Crystal record: K2SrH2Br2 (P4/mmm)

K2SrH2Br2 was derived from K2CaH2Br2 (P4/mmm; itself a randomly generated crystal) by replacing Ca by Sr.

How was it computed?
We optimised the atoms and lattice with plane-wave r2SCAN+D3(BJ) in VASP, keeping the symmetry. We then ran the hybrid HSE03 (VASP) on the result. For comparison we relaxed it with PBE+D3(BJ) (GPAW).

Computing times, on virtual CPUs of a shared server
Method | k-points | One run
r2SCAN+D3(BJ) (VASP) | 6×6×3 | not given
PBE+D3(BJ) (GPAW) | 6×6×3 | 73 s on 2 CPUs
rSCAN (Quantum ESPRESSO) | 6×6×3 | not given
HSE03 (VASP) | 3×3×2 | not given
One run is the wall time to compute the 7-atom cell from scratch, at fixed geometry with those k-points, plus any analysis of its bands, orbitals and charges, which differs between methods.

A machine-learned potential finds that this structure, once disturbed, distorts and gains at least 63 meV per atom. The HSE03 k-mesh misses a band edge, which was reached by a step of 0.85 eV along the r2SCAN+D3(BJ) bands. The formation energy's elemental references include the Br2 molecule.

Where are the atoms?
The crystal is tetragonal (P4/mmm). Its primitive cell in POSCAR format:
K2SrH2Br2
1.0
4.6735 0 0
0 4.6735 0
0 0 10.184
H K Sr Br
2 2 1 2
Direct
0.5 0 0.5
0 0.5 0.5
0.5 0.5 0.2651
0.5 0.5 0.7349
0 0 0.5
0 0 0.2026
0 0 0.7974

What does the calculation predict?
Property | Method and value
Band gap (eV) | r2SCAN+D3(BJ) gives 3.40, HSE03 gives 3.79, PBE+D3(BJ) gives 2.96
Formation energy (eV/atom) | r2SCAN+D3(BJ) gives −1.357, PBE+D3(BJ) gives −1.223
Volume per atom (Å³) | r2SCAN+D3(BJ) gives 31.78, PBE+D3(BJ) gives 31.26
Harmonic-mean electron mass (m_e) | r2SCAN+D3(BJ) gives 0.746, PBE+D3(BJ) gives 0.746

In r2SCAN+D3(BJ) the gap is nearly direct; the valence edge is mainly H s; the conduction edge is mainly Sr d.

What is known of its stability?
At 0 K, the machine-learned potential MACE-MPA-0+D3(BJ) finds almost no stiffness against one strain.